Relaxed structures: Fm-3m Au(110) on Fm-3m Rb2TeCl6(110)

6 cells of Au(110) on 1 of Rb2TeCl6(110), with [1-1-1] along [1-10]; the film is strained by +0.7% and +0.7% in the plane and −0.9% along its normal. The learned potential PET-MAD placed the film on the substrate, for up to three pairs of terminations. DFT then relaxed up to 6 Å on each side of the interface, with the rest of the substrate held and the rest of the film rigid, and the same atoms of each slab alone.

The interface (Au48Cl36Rb12Te6), relaxed in r2SCAN+rVV10:
102
Lattice="7.1728 0 0 0 10.1438 0 0 0 48" pbc="T T F"
Cl 1.705 5.08 7.246
Cl 5.474 5.077 7.253
Te 3.587 5.075 8.9
Cl 3.583 2.522 8.991
Cl 3.588 7.625 9.004
Rb 0.001 2.741 9.222
Rb 0.001 7.406 9.235
Cl 1.772 0.004 10.754
Cl 5.395 0.006 10.757
Cl 1.826 5.071 10.819
Cl 5.346 5.067 10.818
Te 0 0.003 12.603
Cl 0.002 2.545 12.643
Rb 3.587 2.569 12.58
Rb 3.586 7.571 12.584
Cl 7.168 7.601 12.642
Cl 1.796 0 14.399
Cl 5.376 0 14.399
Cl 1.79 5.072 14.392
Cl 5.383 5.072 14.392
Rb 0 2.536 16.189
Cl 3.586 2.531 16.189
Te 3.586 5.072 16.189
Rb 0 7.608 16.189
Cl 3.586 7.612 16.189
Cl 1.796 0 17.979
Cl 5.376 0 17.979
Cl 1.79 5.072 17.985
Cl 5.383 5.072 17.985
Te 0 0 19.775
Cl 0 2.54 19.775
Rb 3.586 2.536 19.775
Cl 0 7.603 19.775
Rb 3.586 7.608 19.775
Cl 1.796 0 21.572
Cl 5.376 0 21.572
Cl 1.79 5.072 21.565
Cl 5.383 5.072 21.565
Cl 3.606 2.53 23.341
Rb 0.002 7.606 23.334
Rb 7.17 2.55 23.352
Te 3.587 5.061 23.371
Cl 3.569 7.61 23.382
Cl 5.402 0.007 25.049
Cl 1.78 0.068 25.049
Cl 1.808 5.013 25.206
Cl 5.37 5.066 25.202
Cl 0.078 7.597 26.808
Cl 7.104 2.535 26.943
Rb 3.58 7.604 26.915
Te 0.007 10.139 26.854
Rb 3.603 2.511 27.001
Cl 1.931 0.039 28.569
Cl 5.257 9.984 28.566
Au 0.066 2.477 30.845
Au 2.425 4.13 30.765
Au 4.75 5.853 30.77
Au 7.107 7.502 30.841
Au 4.798 0.833 30.93
Au 2.373 9.139 30.925
Au 2.403 1.624 32.134
Au 4.801 3.35 32.089
Au 0.001 4.989 32.08
Au 2.371 6.627 32.095
Au 4.771 8.354 32.135
Au 0.002 10.059 32.158
Au 2.388 4.158 33.648
Au 4.788 5.816 33.65
Au 4.776 0.768 33.689
Au 7.165 2.467 33.667
Au 0.009 7.509 33.667
Au 2.399 9.208 33.688
Au 4.777 3.309 35.049
Au 0.002 4.987 35.041
Au 2.4 6.666 35.049
Au 2.384 1.625 35.059
Au 4.792 8.351 35.059
Au 0.002 10.06 35.062
Au 4.784 0.761 36.537
Au 0.002 2.452 36.537
Au 2.393 4.142 36.537
Au 4.784 5.833 36.537
Au 0.002 7.524 36.537
Au 2.393 9.214 36.537
Au 2.394 1.606 37.93
Au 4.785 3.297 37.93
Au 0.003 4.987 37.93
Au 2.394 6.678 37.93
Au 4.785 8.368 37.93
Au 0.003 10.059 37.93
Au 4.782 0.754 39.514
Au 0 2.445 39.514
Au 2.391 4.135 39.514
Au 4.782 5.826 39.514
Au 0 7.516 39.514
Au 2.391 9.207 39.514
Au 2.391 1.598 40.744
Au 4.782 3.288 40.744
Au 0 4.979 40.744
Au 2.391 6.67 40.744
Au 4.782 8.36 40.744
Au 0 10.051 40.744

The strained slab of Fm-3m Au(110) alone (Au48), relaxed in r2SCAN+rVV10:
48
Lattice="7.1728 0 0 0 10.1438 0 0 0 23.04" pbc="T T F"
Au 4.778 0.761 6.577
Au 7.168 2.452 6.578
Au 2.39 4.144 6.579
Au 4.785 5.828 6.579
Au 0.006 7.517 6.578
Au 2.394 9.214 6.579
Au 2.387 1.606 7.816
Au 4.779 3.295 7.821
Au 0.001 4.985 7.821
Au 2.397 6.679 7.819
Au 4.787 8.367 7.812
Au 7.171 10.057 7.811
Au 4.784 0.763 9.396
Au 0.003 2.451 9.397
Au 2.392 4.143 9.398
Au 4.783 5.836 9.397
Au 0.002 7.526 9.397
Au 2.392 9.216 9.396
Au 2.394 1.607 10.768
Au 4.784 3.299 10.768
Au 0.001 4.99 10.768
Au 2.394 6.681 10.768
Au 4.784 8.373 10.766
Au 0.002 10.062 10.766
Au 4.785 0.764 12.259
Au 0.003 2.455 12.259
Au 2.393 4.145 12.259
Au 4.785 5.836 12.259
Au 0.003 7.527 12.259
Au 2.393 9.217 12.259
Au 2.395 1.609 13.652
Au 4.786 3.3 13.652
Au 0.004 4.99 13.652
Au 2.395 6.681 13.652
Au 4.786 8.371 13.652
Au 0.004 10.062 13.652
Au 4.782 0.757 15.236
Au 0.001 2.447 15.236
Au 2.391 4.138 15.236
Au 4.782 5.829 15.236
Au 0.001 7.519 15.236
Au 2.391 9.21 15.236
Au 2.392 1.601 16.466
Au 4.783 3.291 16.466
Au 0.001 4.982 16.466
Au 2.392 6.673 16.466
Au 4.783 8.363 16.466
Au 0.001 10.054 16.466
